Relaxed surfaces of CuNaO2 (Pnnm)

Miller indices refer to the conventional cell with roughly a = 5.9 Å, b = 5.7 Å, c = 2.7 Å. A slab's termination, or an adsorbate's site, needn't be the most stable one. Unless it was free, the lattice is the bulk crystal's, which may come from another functional.

A (100) slab (6 Cu, 6 Na and 12 O atoms), relaxed in r2SCAN+U:
24
Lattice="2.7358 0 0 0 5.6417 0 0 0 30.8149" pbc="T T F"
O 1.368 1.139 7.521
Cu 0 0.072 8.082
Na 0 2.829 8.241
O 1.368 4.642 8.687
O 0 1.787 10.382
Na 1.368 5.587 10.987
Cu 1.368 2.771 11.11
O 0 3.793 11.793
O 1.368 0.977 13.201
Cu 0 5.627 13.927
Na 0 2.805 13.982
O 1.368 4.644 14.666
O 0 1.823 16.148
Na 1.368 5.626 16.833
Cu 1.368 2.806 16.888
O 0 3.798 17.614
O 1.368 0.972 19.022
Cu 0 5.592 19.704
Na 0 2.767 19.827
O 1.368 4.608 20.433
O 0 1.821 22.128
Na 1.368 0.008 22.574
Cu 1.368 2.893 22.733
O 0 3.96 23.294

A (010) slab (6 Cu, 6 Na and 12 O atoms), relaxed in r2SCAN+U:
24
Lattice="2.7358 0 0 0 5.8138 0 0 0 30.9026" pbc="T T F"
O 1.368 4.846 7.474
Cu 0 5.704 8.307
Na 1.368 2.91 8.545
O 1.368 0.752 9.204
O 0 3.656 10.321
Na 0 0.084 11.11
Cu 1.368 2.961 11.332
O 0 2.203 12.299
O 1.368 5.116 12.97
Cu 0 0.042 13.953
Na 1.368 2.959 14.123
O 1.368 0.744 14.964
O 0 3.651 15.939
Na 0 0.052 16.779
Cu 1.368 2.949 16.949
O 0 2.209 17.932
O 1.368 5.11 18.604
Cu 0 0.054 19.57
Na 1.368 2.991 19.792
O 1.368 0.749 20.582
O 0 3.659 21.699
Na 0 0.003 22.357
Cu 1.368 2.797 22.596
O 0 1.939 23.429

A (110) slab (12 Cu, 12 Na and 24 O atoms), relaxed in r2SCAN+U:
48
Lattice="5.4717 0 0 0 8.1012 0 0 0 26.9663" pbc="T T F"
Na 4.203 2.141 7.641
Na 2.615 5.936 7.733
O 2.793 3.808 8.176
O 0.022 3.878 8.18
O 1.353 6.96 9.24
O 4.055 6.965 9.166
Cu 1.395 3.944 9.38
Cu 4.146 4.071 9.401
Cu 5.446 0.026 9.462
Cu 2.703 0.055 9.501
O 1.325 1.235 9.728
O 4.091 1.24 9.697
O 0.045 4.204 10.611
O 2.756 4.211 10.604
Na 1.377 5.985 11.427
Na 4.115 6.011 11.43
Na 2.726 1.998 11.49
Na 5.457 1.977 11.493
O 2.736 7.811 12.263
O 5.466 7.802 12.267
O 1.367 2.715 13.308
O 4.103 2.716 13.301
Cu 2.735 3.929 13.485
Cu 5.471 3.929 13.482
Cu 1.365 7.979 13.48
Cu 4.101 7.98 13.486
O 1.367 5.142 13.665
O 4.103 5.143 13.659
O 0 0.047 14.703
O 2.73 0.056 14.7
Na 1.379 1.847 15.537
Na 4.113 1.873 15.539
Na 2.721 5.88 15.473
Na 5.462 5.86 15.476
O 0.021 3.647 16.362
O 2.781 3.654 16.355
O 4.061 6.623 17.239
O 1.355 6.618 17.27
Cu 2.711 7.832 17.504
Cu 5.438 7.803 17.465
Cu 1.41 3.787 17.565
Cu 4.131 3.914 17.586
O 4.088 0.898 17.726
O 1.319 0.893 17.8
O 2.758 3.98 18.786
O 0.057 4.05 18.791
Na 5.351 1.922 19.233
Na 1.467 5.717 19.325

A (111) slab (20 Cu, 20 Na and 40 O atoms), relaxed in r2SCAN+U with the first 28 atoms held:
80
Lattice="6.4254 0 0 -2.3298 12.3218 0 0 0 26.1542" pbc="T T F"
O 2.126 3.294 11.492
O 0.961 9.455 11.492
O 5.339 2.523 11.831
O 4.174 8.684 11.831
Cu 0.883 4.572 11.944
Na 4.096 4.572 11.944
Cu -0.282 10.733 11.944
Na 2.931 10.733 11.944
O 4.017 0.461 12.056
O 2.853 6.622 12.056
O -0.36 5.851 12.395
O -1.525 12.012 12.395
Na 0.883 1.989 13.077
Cu 4.096 1.989 13.077
Na -0.282 8.15 13.077
Cu 2.931 8.15 13.077
O 0.961 4.289 13.759
O -0.204 10.45 13.759
O 4.174 3.517 14.098
O 3.009 9.678 14.098
Cu -0.282 5.567 14.211
Na 2.931 5.567 14.211
Cu -1.447 11.728 14.211
Na 1.766 11.728 14.211
O 2.853 1.456 14.323
O 1.688 7.617 14.323
O 6.065 0.684 14.662
O 4.9 6.845 14.662
Na 0.491 2.648 7.161
O 1.173 0.461 7.367
O 5.444 4.426 7.6
Cu 3.749 3.863 7.756
O 1.962 4.107 7.879
O 1.403 9.574 7.958
Na 3.252 0.164 8.267
Na 2.055 6.304 8.371
Cu 0.077 0.084 8.623
Cu -1.098 5.921 8.667
O 2.12 8.71 8.821
O 3.435 2.529 9.152
Na 4.302 9.605 9.49
O -1.035 7.559 9.554
O 0.155 1.558 9.681
Cu 2.088 3.687 9.667
Cu 0.946 9.806 9.72
O 2.839 11.789 9.746
Na 5.475 3.498 9.781
O 3.843 5.606 9.836
O 0.801 4.922 10.136
O -0.353 11.048 10.091
Na 2.153 1.028 10.766
Cu 5.276 0.977 10.831
Cu 4.118 7.12 10.823
Na 0.875 7.149 10.855
Cu 2.916 3.002 15.323
Na -1.439 9.152 15.3
Cu 1.743 9.18 15.331
Na -0.387 2.95 15.388
O -1.365 11.378 16.018
O -0.211 5.253 16.063
O 2.018 10.695 16.318
Na 2.717 0.481 16.373
O 3.023 4.511 16.409
Cu 4.916 6.494 16.434
Cu 6.103 0.291 16.487
O 1.61 2.421 16.473
O 0.471 8.741 16.6
Na 1.559 6.695 16.664
O 4.756 1.45 17.003
O 3.741 7.591 17.333
Cu 1.689 3.895 17.531
Cu 0.534 10.379 17.487
Na 3.806 9.996 17.783
Na 4.939 3.814 17.887
O 4.459 6.726 18.196
O 3.899 12.194 18.276
Cu 4.442 0.115 18.398
O 0.417 11.874 18.555
O 0.592 3.517 18.787
Na 1.275 1.33 18.993

A (101) slab (10 Cu, 10 Na and 20 O atoms), relaxed in r2SCAN+U:
40
Lattice="5.6417 0 0 0 6.4254 0 0 0 27.1972" pbc="T T F"
Na 5.468 3.424 7.513
Cu 0.925 0.409 8.274
O 1.53 2.061 8.276
O 1.027 5.063 8.405
O 3.779 3.239 8.948
O 4.937 0.163 9.047
Na 2.974 5.228 9.642
Cu 2.681 2.091 9.776
Na 5.489 2.209 10.041
Cu 0.066 5.206 9.994
O 1.723 0.783 10.708
O 0.981 3.954 10.931
O 3.667 2.126 11.342
O 4.657 5.341 11.481
Cu 2.721 0.866 12.26
Na 2.804 4.096 12.319
Na 5.561 0.898 12.369
Cu 5.612 4.101 12.462
O 1.755 6.044 13.225
O 0.899 2.829 13.385
O 3.72 0.985 13.812
O 4.576 4.195 13.972
Cu 2.791 6.138 14.735
Na 2.741 2.916 14.828
Cu 5.542 2.947 14.937
Na 5.624 6.143 14.878
O 1.836 4.898 15.716
O 0.846 1.687 15.855
O 3.802 6.285 16.267
O 4.544 3.031 16.49
Na 2.668 1.605 17.157
Cu 2.887 5.033 17.203
Cu 5.501 1.723 17.421
Na 0.153 5.011 17.555
O 0.958 0.575 18.249
O 2.117 3.65 18.15
O 3.848 5.176 18.792
O 4.351 1.752 18.921
Cu 3.745 3.405 18.923
Na 2.647 0.39 19.684

A (121) slab (12 Cu, 12 Na and 24 O atoms), relaxed in r2SCAN+U with the first 22 atoms held:
48
Lattice="6.4254 0 0 -2.3298 7.506 0 0 0 25.5163" pbc="T T F"
O 2.853 7.374 10.664
O 2.126 4.031 11.131
Na 2.048 1.633 11.175
Cu 5.261 1.633 11.175
Cu 0.883 5.386 11.175
Na 4.096 5.386 11.175
O -0.36 6.741 11.22
O 5.339 3.398 11.687
O 4.017 1.501 12.524
Na 0.883 3.266 13.036
Cu 4.096 3.266 13.036
O 0.961 5.664 12.992
Cu -0.282 7.019 13.036
Na 2.931 7.019 13.036
O 0.805 0.867 13.08
O 4.174 5.03 13.548
O 2.853 3.133 14.385
Cu 0.883 1.145 14.897
Na 4.096 1.145 14.897
Na -0.282 4.898 14.897
Cu 2.931 4.898 14.897
O -0.204 7.297 14.852
Na 4.717 1.552 7.184
O 2.958 0.019 7.381
O 0.319 0.585 7.396
Na 2.053 5.578 7.397
O 1.218 3.24 7.606
Cu 1.897 1.545 7.722
Cu -0.778 6.37 7.892
O 4.026 5.787 8.659
O 3.148 2.313 8.903
Cu 6.221 0.084 9.129
Na 5.241 3.757 9.205
Cu 1.843 3.655 9.29
O 0.695 5.117 9.353
Na 1.004 7.49 9.561
O -0.041 1.8 9.762
O -0.401 2.469 14.871
O 3.073 6.663 15.408
O 1.661 4.742 16.216
Cu -0.307 2.836 16.641
O 0.934 1.515 16.697
Cu 1.779 6.499 16.682
O 4.958 4.094 16.865
Na 2.861 2.918 17.04
Na -1.459 6.638 16.966
O 3.806 0.609 17.468
O 0.654 7.105 17.991

A (011) slab (10 Cu, 10 Na and 20 O atoms), relaxed in r2SCAN+U with the first 16 atoms held:
40
Lattice="5.8138 0 0 0 6.2701 0 0 0 27.1283" pbc="T T F"
Cu 0 1.194 11.534
Cu 2.907 4.329 11.534
O 0.73 2.681 12.333
O 2.177 5.816 12.333
Na 2.907 1.791 12.765
Na 0 4.926 12.765
O 5.084 0.901 13.197
O 3.637 4.036 13.197
Cu 0 2.387 13.996
Cu 2.907 5.522 13.996
O 2.177 0.739 14.795
O 0.73 3.874 14.795
Na 2.907 2.984 15.227
Na 0 6.119 15.227
O 5.084 2.094 15.658
O 3.637 5.229 15.658
O 0.66 0.138 7.511
Na 0.069 2.375 7.61
Na 2.98 6.125 7.574
O 3.757 1.97 8.211
O 4.865 4.647 8.303
Cu 3.451 3.475 9.061
Cu 5.707 6.168 9.093
O 0.691 1.406 9.833
O 2.381 4.752 9.812
Na 2.9 0.707 10.206
Na 0.241 3.678 10.25
O 3.63 2.82 10.807
O 5.05 5.954 10.792
Cu 3.018 0.491 16.4
Cu 0.036 3.51 16.47
O 2.233 1.956 17.194
O 0.717 4.975 17.337
O 4.096 0.553 17.884
Na 0.468 0.878 17.875
Cu 3.664 2.245 18.332
O 5.45 2.973 18.271
Cu 1.325 3.777 18.628
Na 4.489 4.953 18.796
O 2.936 3.572 19.337

A (021) slab (12 Cu, 12 Na and 24 O atoms), relaxed in r2SCAN+U with the first 19 atoms held:
48
Lattice="5.8138 0 0 0 7.8593 0 0 0 26.3101" pbc="T T F"
O 5.084 2.147 11.045
Cu 0 3.809 11.338
Na 0 7.739 11.338
O 0.73 5.472 11.631
O 3.637 7.029 12.026
Cu 2.907 0.832 12.32
Na 2.907 4.762 12.32
O 2.177 2.495 12.613
O 5.084 4.052 13.008
Na 0 1.784 13.302
Cu 0 5.714 13.302
O 0.73 7.377 13.595
O 3.637 1.074 13.99
Cu 2.907 2.737 14.284
Na 2.907 6.666 14.284
O 2.177 4.399 14.577
O 5.084 5.956 14.972
Na 0 3.689 15.266
Cu 0 7.619 15.266
Na 0.56 3.801 7.31
O 4.142 3.787 7.42
Na 3.738 1.572 7.643
O 1.264 1.818 7.873
Cu 1.335 0.031 8.2
Cu 3.232 4.976 8.312
O 1.997 6.301 8.754
O 5.35 0.241 9.012
Cu 0.203 1.916 9.413
Na 5.725 5.768 9.453
O 0.79 3.607 9.707
O 3.657 5.114 10.13
Na 2.915 2.794 10.289
Cu 2.857 6.739 10.392
O 2.155 0.554 10.66
O 0.778 1.406 15.527
O 3.643 3.033 15.969
Na 2.977 0.845 16.222
Cu 2.886 4.676 16.24
O 2.029 6.288 16.476
O 5.053 7.85 16.918
Cu 0.158 1.545 17.248
Na 5.729 5.722 17.525
O 0.605 3.201 17.923
O 3.539 5.015 17.927
Cu 2.86 6.715 18.028
O 2.341 0.457 18.372
Na 3.09 2.734 18.507
O 5.527 2.504 18.76
